Relaxed structures: amorphous Ge84Ba16 oxide

A learned potential made each cell by melting and quenching, and DFT then relaxed it at 0 K.

A cell of the glass, with its volume free (Ba6Ge30O66), relaxed in r2SCAN+rVV10:
102
Lattice="11.4934 0 0 0 11.4934 0 0 0 11.4934" pbc="T T T"
Ge 8.825 4.781 0.245
O 7.17 5.293 0.437
O 7.271 10.53 0.492
O 4.563 6.238 0.713
O 11.174 10.939 0.802
O 1.697 3.6 0.881
Ge 3.19 4.904 0.852
O 9.875 5.991 0.963
O 0.143 8.201 0.969
Ba 4.536 10.965 1.154
O 1.908 0.947 1.333
Ba 10.815 2.159 1.539
O 8.683 3.527 1.564
O 2.227 6.185 1.672
O 3.026 8.975 1.83
O 3.93 3.691 1.927
O 6.358 8.474 1.921
Ge 10.923 9.529 1.855
Ge 7.576 9.749 2.008
Ge 2.562 2.51 2.092
O 9.197 9.142 2.171
Ge 3.005 7.448 2.62
O 6.308 2.647 2.919
O 3.75 1.355 3.006
Ge 7.926 3.206 3.108
O 6.96 10.989 3.071
O 1.284 2.51 3.435
O 4.552 6.924 3.379
O 11.447 9.828 3.445
O 8.919 1.76 3.524
Ge 5.622 8.271 3.531
Ge 5.063 2.032 4.011
O 4.774 9.788 3.968
O 8.318 4.594 4.127
O 2.125 7.77 4.176
Ba 2.23 10.606 4.172
O 1.214 5.234 4.298
O 6.998 8.663 4.554
Ge 1.003 3.578 4.819
Ge 6.319 10.56 4.819
O 4.547 3.382 4.945
O 5.524 0.702 5.024
Ba 9.564 8.689 5.04
Ge 8.695 1.074 5.152
O 10.759 3.416 5.171
Ge 2.102 6.401 5.271
O 8.062 10.981 5.421
Ge 9.409 4.51 5.504
O 10.398 0.849 5.604
O 10.188 6.11 5.604
O 3.654 5.796 5.745
O 7.834 2.441 5.835
O 2.109 3.269 6.131
Ge 3.78 4.124 6.359
O 0.118 9.892 6.369
O 5.867 10.021 6.518
O 1.194 6.862 6.723
O 2.955 9.782 6.686
Ge 11.027 0 6.961
O 8.512 4.457 7.044
Ge 11.088 6.333 7.149
Ge 7.049 3.053 7.378
O 5.449 3.943 7.38
Ge 4.483 10.175 7.492
O 1.144 0.3 7.646
Ge 1.457 9.964 7.65
O 6.389 1.409 7.76
O 10.183 7.684 7.78
O 3.155 4.544 8.023
O 10.905 4.875 8.065
O 7.547 7.768 8.215
O 4.058 0.118 8.417
O 9.981 11.276 8.363
O 10.295 2.494 8.464
O 4.765 8.922 8.749
Ge 9.332 4.079 8.845
Ge 5.214 1.294 9.019
O 7.738 3.238 9.006
O 1.189 8.995 8.967
Ge 9.03 7.354 9.069
Ge 4.43 4.38 9.218
Ge 6.444 8.684 9.204
O 7.345 10.208 9.212
Ge 10.201 1.106 9.51
O 5.657 5.58 9.547
Ba 1.132 3.726 9.629
O 8.813 5.696 9.612
O 4.365 2.663 9.684
O 0.485 6.301 10.413
O 5.946 0.716 10.533
O 0.234 1.19 10.467
O 3.226 4.872 10.549
O 9.594 8.118 10.539
Ge 7.488 11.36 10.501
O 8.916 0.855 10.682
O 9.807 3.724 10.681
Ba 2.578 7.909 10.68
O 6.338 7.934 10.786
O 2.5 10.604 10.911
Ge 5.944 6.246 11.166
Ge 10.804 7.054 11.392
Ge 1.188 0 11.473

A cell of the glass, with its volume free (Ba5Ge30O65), relaxed in r2SCAN+rVV10:
100
Lattice="11.4669 0 0 0 11.4669 0 0 0 11.4669" pbc="T T T"
O 10.467 0.609 0.113
O 3.013 1.428 0.147
Ge 6.323 4.269 0.537
O 1.685 7.171 0.604
O 4.295 7.97 0.653
Ge -0.001 7.409 0.845
O 6.183 6.037 0.944
O 8.382 4.427 1.062
O 10.788 5.839 1.241
Ge 9.276 0.078 1.308
O 8.438 9.971 1.455
Ba 1.048 1.652 1.676
Ge 4.692 6.604 1.674
O 3.376 5.52 1.816
O 8.267 1.359 1.998
O 6.459 3.311 2.036
Ba 5.168 0.827 2.236
O 11.237 8.422 2.243
Ge 8.323 3.117 2.368
O 3.382 2.701 2.605
O 10.142 3.377 2.594
O 10.602 11.274 2.557
Ge 10.981 4.914 2.722
O 1.104 4.188 2.799
O 6.152 9.274 2.83
Ge 2.861 4.272 2.934
Ge 7.89 9.364 3.026
Ge 0.007 9.887 3.153
O 1.61 10.611 3.222
O 5.155 6.942 3.443
O 8.607 7.811 3.385
O 8.077 3.337 4.115
O 10.737 6.014 4.08
O 4.334 10.539 4.132
O 8.365 10.618 4.142
Ge 5.023 8.853 4.176
Ge 10.023 7.574 4.43
O 3.193 4.972 4.519
O 3.291 8.274 4.478
O 10.926 9.115 4.642
Ge 2.652 10.768 4.659
O 2.701 1.069 4.817
O 5.43 2.138 4.765
Ge 4.603 5.898 4.877
Ge 6.683 3.34 5.116
O 6.009 4.949 5.311
O 6.081 8.667 5.58
O 9.407 1.254 5.811
Ge 4.014 1.72 5.802
Ge 8.495 11.221 5.758
O 1.928 9.893 5.991
O 9.491 7.44 6.091
O 6.904 0.31 6.196
Ge 2.839 8.256 6.219
O 4.324 6.812 6.33
O 3.798 3.181 6.69
O 7.419 3.21 6.737
O 4.274 0.297 6.847
O 1.631 7.23 6.932
O 9.238 10.248 6.982
Ge 8.905 2.32 7.133
Ge 5.523 8.262 7.281
Ge 9.761 8.64 7.346
O 1.517 2.018 7.353
O 3.898 9.025 7.416
O 10.31 3.338 7.466
Ge 5.854 11.293 7.508
Ge 2.613 3.271 8.15
O 2.865 5.045 8.107
O 6.323 9.715 8.068
Ba 5.625 4.694 8.279
O 11.232 8.645 8.322
Ge 0.122 2.516 8.37
O 6.088 7.123 8.422
Ge 1.887 6.44 8.513
O 8.513 1.509 8.621
O 8.905 7.893 8.709
Ba 1.738 10.72 8.654
O 5.963 0.845 8.898
O 11.059 0.976 9.07
O 3.916 2.633 9.167
O 0.31 6.132 9.209
O 1.201 3.452 9.372
Ge 10.431 7.264 9.495
O 2.978 7.317 9.589
Ge 9.574 1.278 10.086
O 9.313 5.957 10.207
O 7.18 4.199 10.39
Ge 6.425 0.357 10.513
O 9.898 3.019 10.497
Ba 6.999 8.244 10.61
Ge 8.915 4.418 10.815
O 8.194 0.362 10.868
Ge 4.136 2.476 10.9
O 2.297 9.786 10.884
O 10.598 8.175 11.015
Ge 2.78 8.191 11.135
O 5.781 1.811 11.301
O 4.658 4.123 11.332
O 5.834 10.425 11.258

A cell of the glass, with its volume free (Ba6Ge29O64), relaxed in r2SCAN+rVV10:
99
Lattice="11.3661 0 0 0 11.3661 0 0 0 11.3661" pbc="T T T"
Ge 1.344 4.618 0.304
Ge 4.09 6.076 0.614
O 3.107 7.498 0.774
Ge 5.542 10.072 0.765
O 7.373 5.2 0.972
O 7.143 9.316 1.02
O 2.444 10.689 1.035
O 5.489 0.477 1.1
Ba 9.736 6.102 1.848
O 1.517 1.628 1.894
O 6.194 2.954 1.964
O 0.93 4.45 2.039
O 4.705 5.378 2.101
O 4.741 9.23 2.053
Ge 6.304 4.666 2.212
Ge 3.113 8.526 2.278
O 1.364 7.972 2.536
O 0.095 10.622 2.55
Ge 5.681 1.392 2.573
Ge 1.692 11.362 2.577
Ge 0.943 2.89 2.947
O 10.014 8.204 3.224
O 4.12 1.638 3.305
Ge 0.135 9.03 3.29
O 7.016 0.637 3.382
O 2.753 10.04 3.404
O 10.744 2.442 3.589
O 7.166 5.439 3.567
O 3.798 7.484 3.623
O 2.109 3.223 4.232
O 10.335 5.125 4.174
O 1.664 0.604 4.439
Ba 1.545 6.018 4.512
O 8.186 2.945 4.567
Ge 9.843 3.566 4.659
Ge 3.117 1.706 4.756
Ge 4.75 8.321 4.843
Ge 7.7 1.273 4.891
O 5.717 9.805 4.946
O 5.05 4.492 5.043
Ba 8.324 8.958 5.034
O 0.742 9.263 4.966
Ge 6.476 5.521 5.18
Ge 2.374 10.081 5.272
O 8.884 0.158 5.404
O 3.77 0.053 5.488
O 5.982 7.213 5.474
O 6.229 1.284 5.901
O 3.436 8.708 5.952
O 3.531 2.481 6.295
O 10.464 3.166 6.277
Ge 5.486 11.09 6.276
Ba 11.058 0.495 6.544
O 7.502 5.06 6.462
O 9.521 7.374 6.459
Ge 4.316 3.991 6.562
O 3.28 5.444 6.826
O 1.812 10.402 6.949
O 0.625 5.95 7.02
O 6.926 10.21 7.161
Ge 10.359 6.539 7.629
O 8.126 3.035 7.924
Ge 9.817 3.416 7.922
O 5.374 3.809 7.924
O 4.6 11.237 7.876
O 1.8 1.398 8.032
Ge 1.985 5.479 8.028
Ge 2.824 11.343 8.029
Ge 7.051 4.495 8.177
O 9.861 5.071 8.496
O 9.789 10.35 8.571
Ge 7.909 10.557 8.625
O 10.893 2.291 8.714
O 2.057 3.926 8.746
O 6.94 6.204 8.786
Ba 4.921 8.313 8.761
O 10.791 7.534 9.029
O 2.247 6.817 9.185
Ge 1.209 2.478 9.423
O 7.494 9.008 9.411
O 7.594 0.572 9.518
O 2.657 10.419 9.513
Ba 5.546 1.767 10.035
O 6.988 4.079 10.017
Ge 0.802 7.366 10.097
Ge 10.702 10.049 10.097
O 0.219 0.161 10.487
O 2.479 1.633 10.496
O 5.083 10.038 10.51
Ge 7.019 5.773 10.596
O 0.758 9.021 10.605
Ge 1.963 11.332 10.849
O 0.492 3.376 10.852
O 5.362 6.506 10.863
O 8.316 7.001 11.04
Ge 8.075 8.732 11.037
O 0.487 6.162 11.35
O 9.608 9.513 11.337
O 3.058 4.779 11.354

A cell of the glass, with its volume free (Ba6Ge30O66), relaxed in r2SCAN+rVV10:
102
Lattice="11.5563 0 0 0 11.5563 0 0 0 11.5563" pbc="T T T"
O 7.243 0.797 0.161
O 1.458 1.658 0.169
O 10.816 4.131 0.341
O 5.602 3.254 0.426
Ba 2.037 5.112 0.521
O 8.428 3.245 0.665
O 5.483 8.415 0.941
Ge 6.984 2.312 0.957
O 8.561 5.931 1.041
O 0.129 10.973 1.1
O 10.576 8.622 1.343
Ge 10.091 10.317 1.29
Ge 9.843 4.96 1.631
Ge 0.898 0.88 1.652
O 5.527 11.241 1.886
Ba 6.122 5.864 2.2
O 11.053 6.175 2.185
Ge 5.15 9.563 2.179
O 11.125 1.631 2.484
O 8.911 10.621 2.535
O 2.343 0.572 2.596
O 6.82 2.133 2.671
O 3.55 5.296 2.79
Ge 10.272 7.636 2.76
O 3.521 9.471 2.824
O 1.313 3.635 2.926
O 9.844 3.981 3.103
O 8.576 7.878 3.149
Ge 6.032 0.676 3.27
O 6.242 8.928 3.442
Ge 11.292 3.069 3.493
Ge 7.944 9.606 3.724
Ge 2.602 10.758 3.656
O 0.962 10.135 3.804
Ge 2.508 4.586 3.936
O 4.497 1.113 3.986
O 11.006 7.917 4.346
O 7.07 11.299 4.287
O 7.404 5.287 4.546
O 1.231 5.454 4.806
O 3.23 3.449 5.071
Ge 0.479 9.113 5.128
O 11.075 2.621 5.16
O 3.349 10.553 5.247
O 8.52 9.47 5.33
Ge 4.377 2.204 5.375
O 6.053 2.753 5.417
O 1.77 0.921 5.767
Ge 6.808 4.29 5.792
O 1.797 8.182 5.806
Ba 4.852 8.529 5.832
O 3.521 6.191 5.853
Ba 9.011 7.037 5.993
Ge 1.665 6.443 6.202
O 11.112 9.968 6.318
Ge 0.626 2.072 6.427
Ba 8.539 0.19 6.456
O 4.17 1.264 6.826
O 5.88 5.367 6.834
Ge 2.985 11.473 6.767
O 7.996 3.7 7.039
O 0.004 6.308 7.111
O 1.277 3.485 7.182
O 6.967 8.26 7.295
O 11.057 1.026 7.352
Ge 4.15 5.566 7.398
O 4.205 10.406 7.766
O 1.76 10.645 7.793
Ge 0.022 10.908 7.813
O 3.86 3.913 7.89
O 2.314 6.243 7.949
O 4.784 6.822 8.493
Ge 6.539 7.136 8.5
O 9.98 10.411 8.515
O 8.064 6.118 8.553
Ge 2.333 3.412 8.709
Ge 7.819 4.362 8.655
Ge 0.687 5.99 8.752
O 2.013 1.673 8.852
O 8.192 0.507 9.198
O 5.605 1.737 9.515
O 9.246 3.779 9.482
Ge 4.139 10.278 9.515
O 6.321 4.386 9.566
O 1.132 4.451 9.558
O 0.233 11.321 9.761
Ge 9.817 11.509 9.948
O 0.029 6.914 10.005
O 5.828 10.528 10.022
Ge 6.676 0.478 10.091
O 6.563 7.646 10.21
O 3.772 8.701 10.181
Ge 1.677 0.694 10.256
Ge 5.122 3.274 10.253
O 3.406 3.472 10.327
O 3.118 11.301 10.516
Ba 9.291 7.616 10.675
O 10.244 1.461 10.822
Ge 9.709 3.082 11.01
Ge 4.927 7.632 10.958
O 9.351 10.371 11.235
O 4.382 6.123 11.518

A cell of the glass, with its volume free (Ba5Ge30O65), relaxed in r2SCAN+rVV10:
100
Lattice="11.3035 0 0 0 11.3035 0 0 0 11.3035" pbc="T T T"
O 5.136 3.096 0.066
O 8.191 7.626 0.079
O 6.095 5.682 0.327
O 8.495 10.309 0.289
O 9.644 1.453 0.505
Ba 2.737 4.13 0.57
O 0.421 5.57 0.716
Ge 5.56 1.482 0.83
O 7.373 2.044 0.894
O 11.186 10.454 0.864
O 8.926 4.365 1.01
Ge 8.205 0.432 1.34
O 4.175 7.746 1.308
O 6.434 0 1.57
Ge 5.354 6.549 1.671
Ge 8.368 7.587 1.838
O 2.634 10.42 1.79
O 0.306 8.099 1.997
O 4.297 1.662 2.071
O 9.519 6.379 2.31
O 6.708 7.493 2.348
Ge 10.665 9.62 2.332
O 1.991 6.226 2.6
Ge 0.103 6.306 2.568
O 9.028 9.019 2.58
Ge 3.47 0.259 2.744
Ge 9.223 4.479 2.749
O 9.312 0.159 2.762
O 4.681 5.354 2.803
O 0.424 1.93 3.11
O 10.969 4.619 3.123
O 2.662 3.584 3.201
O 8.943 2.767 3.283
Ge 3.097 5.24 3.532
Ge 10.088 1.546 3.576
O 4.551 10.425 3.596
O 7.787 5.008 3.666
Ba 2.489 8.607 3.781
O 0.239 10.175 3.813
O 2.684 0.941 4.218
Ge 1.757 2.416 4.156
O 11.29 6.915 4.379
O 6.976 9.902 4.686
Ge 5.316 10.321 5.138
O 2.993 5.745 5.184
O 10.285 0.998 5.272
Ge 7.809 4.39 5.323
Ge 10.965 10.664 5.425
O 1.518 3.22 5.699
O 9.619 4.556 5.695
Ge 10.58 6.047 5.736
O 9.69 9.534 5.734
O 4.214 9.081 5.863
O 7.466 2.87 5.952
Ge 8.018 9.782 6.087
O 6.983 5.711 6.204
O 5.386 0.261 6.321
Ge 2.045 4.79 6.359
O 0.94 10.567 6.582
O 9.558 7.062 6.741
O 0.618 5.657 6.824
O 7.225 8.484 6.96
Ge 7.853 6.866 7.136
O 7.893 11.167 7.182
Ba 9.27 2.341 7.567
Ge 4.022 8.893 7.627
O 3.097 4.62 7.695
Ge 6.206 0.018 7.928
O 4.426 7.207 7.876
O 3.195 0.378 8.237
O 0.756 1.5 8.158
Ge 1.593 10.945 8.232
O 2.419 9.209 8.277
O 5.631 1.615 8.512
O 5.251 9.837 8.486
Ge 3.895 5.787 8.779
O 7.78 6.523 8.873
O 5.348 4.82 9.035
O 9.274 8.964 9.193
Ge 4.137 1.329 9.358
Ge 1.32 2.545 9.422
O 9.911 0.383 9.518
O 1.078 4.295 9.616
O 7.09 11.087 9.567
O 3.077 2.682 9.678
O 10.493 6.507 9.821
Ge 8.972 7.355 9.843
Ge 8.684 10.486 9.836
O 0.954 10.634 9.866
O 7.574 3.539 10.012
O 10.06 3.53 10.116
O 3.109 6.212 10.241
Ge 6.086 4.312 10.507
Ge 11 4.97 10.546
Ge 11.131 0.41 10.898
O 4.634 0.52 10.871
O 0.883 1.834 11.011
Ba 1.839 8.362 11.101
Ba 5.717 9.386 11.239
Ge 8.745 2.987 11.265

A cell of the glass, with its volume free (Ba6Ge29O64), relaxed in r2SCAN+rVV10:
99
Lattice="11.7341 0 0 0 11.7341 0 0 0 11.7341" pbc="T T T"
O 0.13 0.475 0.045
O 2.847 0.917 0.361
O 6.465 6.68 0.358
O 6.956 2.17 0.585
Ge 10.653 11.185 0.777
O 9.284 5.54 0.946
Ge 8.659 2.021 0.967
O 9.226 0.394 1.15
O 7.049 9.156 1.427
O 11.587 4.304 1.708
Ge 6.49 7.57 1.916
O 11.398 10.221 2.05
Ge 9.946 4.41 2.123
Ba 2.617 9.168 2.18
O 8.965 2.978 2.407
O 4.821 7.509 2.395
O 9.541 8.245 2.731
O 6.356 11.588 2.736
O 4.542 4.622 2.783
Ge 7.36 10.208 2.828
O 7.413 6.432 2.89
O 2.403 6.699 3.111
O 4.935 1.804 3.226
Ge 4.03 6.227 3.344
O 8.95 10.679 3.365
Ge 10.467 9.706 3.52
Ge 8.957 6.881 3.614
O 9.806 5.317 3.702
Ge 4.27 3.236 3.905
O 4.182 10.469 3.889
Ba 0.835 4.971 4.048
O 6.832 8.96 4.02
Ge 5.167 0.245 4.084
O 11.354 8.324 4.376
O 2.649 3.349 4.457
O 11.137 10.995 4.668
O 1.905 9.66 4.762
O 4.566 6.382 5.036
O 11.319 2.296 5.142
O 8.639 7.204 5.339
O 3.817 0.588 5.418
O 5.21 3.577 5.415
Ge 10.699 0.728 5.499
Ge 7.667 8.673 5.519
Ge 3.251 10.616 5.511
O 6.347 11.716 5.451
Ge 0.843 8.551 5.614
O 8.982 1.082 5.94
O 1.539 6.999 6.08
O 8.629 10.01 6.086
Ge 4.653 5.047 6.163
Ge 7.805 11.57 6.328
Ba 9.711 3.938 6.43
O 3.96 9.235 6.405
Ba 2.029 2.199 6.686
O 6.459 8.44 6.739
O 0.471 4.598 6.859
O 2.227 11.225 7.033
O 11.388 0.455 7.148
O 0.14 9.22 7.077
O 3.222 4.867 7.165
O 5.981 5.42 7.277
Ge 1.628 5.775 7.412
Ge 0.643 10.812 7.591
Ge 6.268 7.062 7.764
Ge 4.046 9.134 8.118
O 7.497 11.6 8.065
O 7.804 6.866 8.56
O 4.826 7.587 8.645
O 2.472 8.985 8.848
O 9.802 8.98 8.787
O 4.825 10.553 8.763
O 9.836 4.116 8.961
O 1.746 6.174 9.077
Ge 6.486 10.798 9.227
O 0.33 10.755 9.361
O 7.424 2.344 9.47
Ge 8.42 8.211 9.509
O 2.136 1.148 9.693
O 7.062 9.246 9.792
Ge 8.63 3.515 9.995
Ge 10.994 9.468 9.973
O 4.772 2.545 10.475
Ba 4.206 5.552 10.467
O 0.269 8.129 10.48
Ge 2.022 8.475 10.466
O 7.483 4.76 10.583
O 6.325 0.03 10.666
Ge 6.324 1.763 10.734
Ba 0.1 5.03 10.838
Ge 3.059 2.204 10.896
O 9.006 7.345 10.904
Ge 1.662 0.018 11.028
O 2.392 3.774 10.962
O 10.03 10.1 11.274
O 9.53 2.856 11.395
O 2.068 10.074 11.375
O 2.879 7.455 11.518
Ge 8.029 6.061 11.605
